Relaxed crystal structures

Cs2Hg3I8 (Cm), relaxed in r2SCAN+rVV10:
{"group": "Cm", "cell": {"a": 7.404, "b": 22.035, "c": 7.489, "beta": 109.57}, "sites": [["Cs", "4b", 0.5, 0.37, 0.53], ["Hg", "2a", 0.4143, 0, 0.2596], ["Hg", "4b", 0.3767, 0.194, 0.1623], ["I", "2a", 1.0261, 0, 0.1821], ["I", "4b", 0.9632, 0.1929, 0.0199], ["I", "4b", 0.4837, 0.0926, 0.998], ["I", "2a", 0.6884, 0, 0.6079], ["I", "4b", 0.5027, 0.1934, 0.5503]]}

Cs2GeI3Cl (Imm2), relaxed in r2SCAN+rVV10:
{"group": "Imm2", "cell": {"a": 5.826, "b": 19.021, "c": 5.474}, "sites": [["Cs", "4d", 0, 0.3602, 0], ["Ge", "2a", 0, 0, 0.0382], ["I", "2b", 0, 0.5, 0.495], ["I", "4d", 0, 0.16, 0.0058], ["Cl", "2a", 0, 0, 0.4647]]}

Cs2GeI3Cl (Cmc21), relaxed in r2SCAN+rVV10:
{"group": "Cmc2_1", "cell": {"a": 18.799, "b": 8.002, "c": 8.042}, "sites": [["Ge", "4a", 0, 0.2281, 0.03], ["Cl", "4a", 0, 0.0112, 0.2355], ["I", "4a", 0, 0.4889, 0.2521], ["I", "8b", 0.1615, 0.2403, 0.0111], ["Cs", "8b", 0.1364, 0.7609, 0.0112]]}

Cs2GeI3Br (Cmc21), relaxed in r2SCAN+rVV10:
{"group": "Cmc2_1", "cell": {"a": 18.854, "b": 8.071, "c": 8.114}, "sites": [["Ge", "4a", 0, 0.2374, 0.03], ["Br", "4a", 0, 0.0047, 0.25], ["I", "4a", 0, 0.4956, 0.2563], ["I", "8b", 0.1606, 0.2432, 0.0136], ["Cs", "8b", 0.1378, 0.7585, 0.0119]]}

Cs3GeI3Br2 (Amm2), relaxed in r2SCAN+rVV10:
{"group": "Amm2", "cell": {"a": 13.395, "b": 7.821, "c": 7.851}, "sites": [["Ge", "2a", 0, 0, 0.028], ["Br", "4d", 0, 0.2417, 0.2491], ["I", "4c", 0.2247, 0, 0.0109], ["Cs", "4c", 0.197, 0, 0.5107], ["Cs", "2b", 0.5, 0, 0.0156], ["I", "2b", 0.5, 0, 0.5153]]}

Cs3GeI3Br2 (Amm2), relaxed in r2SCAN:
{"group": "Amm2", "cell": {"a": 13.585, "b": 7.945, "c": 7.991}, "sites": [["Ge", "2a", 0, 0, 0.031], ["Br", "4d", 0, 0.2375, 0.2449], ["I", "4c", 0.2233, 0, 0.0103], ["Cs", "4c", 0.1971, 0, 0.5101], ["Cs", "2b", 0.5, 0, 0.0138], ["I", "2b", 0.5, 0, 0.5135]]}

Cs2PbGeI6 (R-3), relaxed in r2SCAN+rVV10:
{"group": "R-3", "cell": {"a": 8.646, "c": 20.552}, "sites": [["Cs", "6c", 0, 0, 0.2505], ["Pb", "3a", 0, 0, 0], ["Ge", "3b", 0, 0, 0.5], ["I", "18f", 0.0128, 0.4569, 0.2481]]}

Cs2PbGeI6 (Fm-3m), relaxed in r2SCAN+rVV10:
{"group": "Fm-3m", "cell": {"a": 12.146}, "sites": [["Cs", "8c", 0.25, 0.25, 0.25], ["Pb", "4a", 0, 0, 0], ["Ge", "4b", 0.5, 0.5, 0.5], ["I", "24e", 0.2581, 0, 0]]}

Cs3GeI3Br2 (Cmcm), relaxed in r2SCAN+rVV10:
{"group": "Cmcm", "cell": {"a": 7.821, "b": 7.847, "c": 26.777}, "sites": [["Ge", "4c", 0, 0.0125, 0.25], ["Br", "8g", 0.2417, 0.2343, 0.25], ["I", "8f", 0, 0.9961, 0.1377], ["Cs", "8f", 0, 0.4958, 0.1516], ["Cs", "4a", 0, 0, 0], ["I", "4b", 0, 0.5, 0]]}

Cs3GeI3Br2 (Pmm2), relaxed in r2SCAN+rVV10:
{"group": "Pmm2", "cell": {"a": 5.293, "b": 12.223, "c": 5.82}, "sites": [["Ge", "1a", 0, 0, 0.035], ["Br", "1c", 0.5, 0, -0.0058], ["Br", "1a", 0, 0, 0.4785], ["I", "2g", 0, 0.2462, 0.0101], ["Cs", "2h", 0.5, 0.2135, 0.5099], ["Cs", "1d", 0.5, 0.5, 0.0127], ["I", "1b", 0, 0.5, 0.513]]}
